Relaxed surfaces of Cu2SnSeS2 (Cmc21)

Miller indices refer to the conventional cell with roughly a = 11.8 Å, b = 6.8 Å, c = 6.5 Å. A slab's termination, or an adsorbate's site, needn't be the most stable one. Unless it was free, the lattice is the bulk crystal's, which may come from another functional.

A (100) slab with H added as an adsorbate (8 Cu, 1 H, 8 S, 4 Se and 4 Sn atoms), relaxed in r2SCAN+rVV10 with the first 16 atoms held:
25
Lattice="6.4264 0 0 0 6.693 0 0 0 24.2286" pbc="T T F"
S 5.492 1.154 5.855
S 2.279 5.539 5.855
Cu 3.432 0.645 6.401
Cu 0.218 6.048 6.401
Se 2.359 2.082 7.985
Sn 6.166 2.067 7.967
Sn 2.952 4.626 7.967
Se 5.572 4.611 7.985
S 5.449 1.046 10.037
S 2.235 5.647 10.037
Cu 3.176 1.029 10.055
Cu 6.39 5.664 10.055
S 2.235 2.301 11.692
Cu 6.39 2.317 11.673
Cu 3.176 4.376 11.673
S 5.449 4.392 11.692
Se 2.317 5.508 13.732
Se 5.579 1.279 13.761
Sn 6.155 5.448 13.762
Sn 2.747 1.597 14.045
Cu 0.231 2.545 15.421
Cu 3.036 4.024 15.478
S 5.225 4.316 15.669
S 1.751 2.979 16.971
H 1.112 4.01 17.562

A (100) slab (8 Cu, 8 S, 4 Se and 4 Sn atoms), relaxed in r2SCAN+rVV10 with the first 16 atoms held:
24
Lattice="6.4264 0 0 0 6.693 0 0 0 24.2286" pbc="T T F"
S 5.492 1.154 5.855
S 2.279 5.539 5.855
Cu 3.432 0.645 6.401
Cu 0.218 6.048 6.401
Se 2.359 2.082 7.985
Sn 6.166 2.067 7.967
Sn 2.952 4.626 7.967
Se 5.572 4.611 7.985
S 5.449 1.046 10.037
S 2.235 5.647 10.037
Cu 3.176 1.029 10.055
Cu 6.39 5.664 10.055
S 2.235 2.301 11.692
Cu 6.39 2.317 11.673
Cu 3.176 4.376 11.673
S 5.449 4.392 11.692
Se 5.568 1.264 13.741
Se 2.358 5.425 13.744
Sn 2.947 1.278 13.763
Sn 6.163 5.413 13.763
Cu 0.213 2.698 15.326
Cu 3.427 3.986 15.33
S 2.272 2.19 15.875
S 5.487 4.498 15.874

A (100) slab (8 Cu, 8 S, 4 Se and 4 Sn atoms), relaxed in HSE06+D4 with the first 16 atoms held:
24
Lattice="6.4264 0 0 0 6.693 0 0 0 24.2286" pbc="T T F"
S 5.492 1.154 5.855
S 2.279 5.539 5.855
Cu 3.432 0.645 6.401
Cu 0.218 6.048 6.401
Se 2.359 2.082 7.985
Sn 6.166 2.067 7.967
Sn 2.952 4.626 7.967
Se 5.572 4.611 7.985
S 5.449 1.046 10.037
S 2.235 5.647 10.037
Cu 3.176 1.029 10.055
Cu 6.39 5.664 10.055
S 2.235 2.301 11.692
Cu 6.39 2.317 11.673
Cu 3.176 4.376 11.673
S 5.449 4.392 11.692
Se 5.499 1.232 13.712
Sn 2.906 1.269 13.724
Sn 6.119 5.424 13.724
Se 2.286 5.461 13.712
Cu 0.179 2.669 15.32
Cu 3.393 4.024 15.32
S 2.274 2.164 15.819
S 5.487 4.529 15.819

A (100) slab with H added as an adsorbate (8 Cu, 1 H, 8 S, 4 Se and 4 Sn atoms, net moment 1 μB), relaxed in HSE06+D4 with the first 16 atoms held:
25
Lattice="6.4264 0 0 0 6.693 0 0 0 24.2286" pbc="T T F"
S 5.492 1.154 5.855
S 2.279 5.539 5.855
Cu 3.432 0.645 6.401
Cu 0.218 6.048 6.401
Se 2.359 2.082 7.985
Sn 6.166 2.067 7.967
Sn 2.952 4.626 7.967
Se 5.572 4.611 7.985
S 5.449 1.046 10.037
S 2.235 5.647 10.037
Cu 3.176 1.029 10.055
Cu 6.39 5.664 10.055
S 2.235 2.301 11.692
Cu 6.39 2.317 11.673
Cu 3.176 4.376 11.673
S 5.449 4.392 11.692
Sn 6.155 5.445 13.7
Se 2.299 5.537 13.724
Se 5.501 1.239 13.756
Sn 2.706 1.526 13.948
Cu 0.338 2.462 15.348
Cu 3.129 4.042 15.451
S 5.348 4.291 15.617
S 1.854 2.906 16.911
H 1.169 3.906 17.498
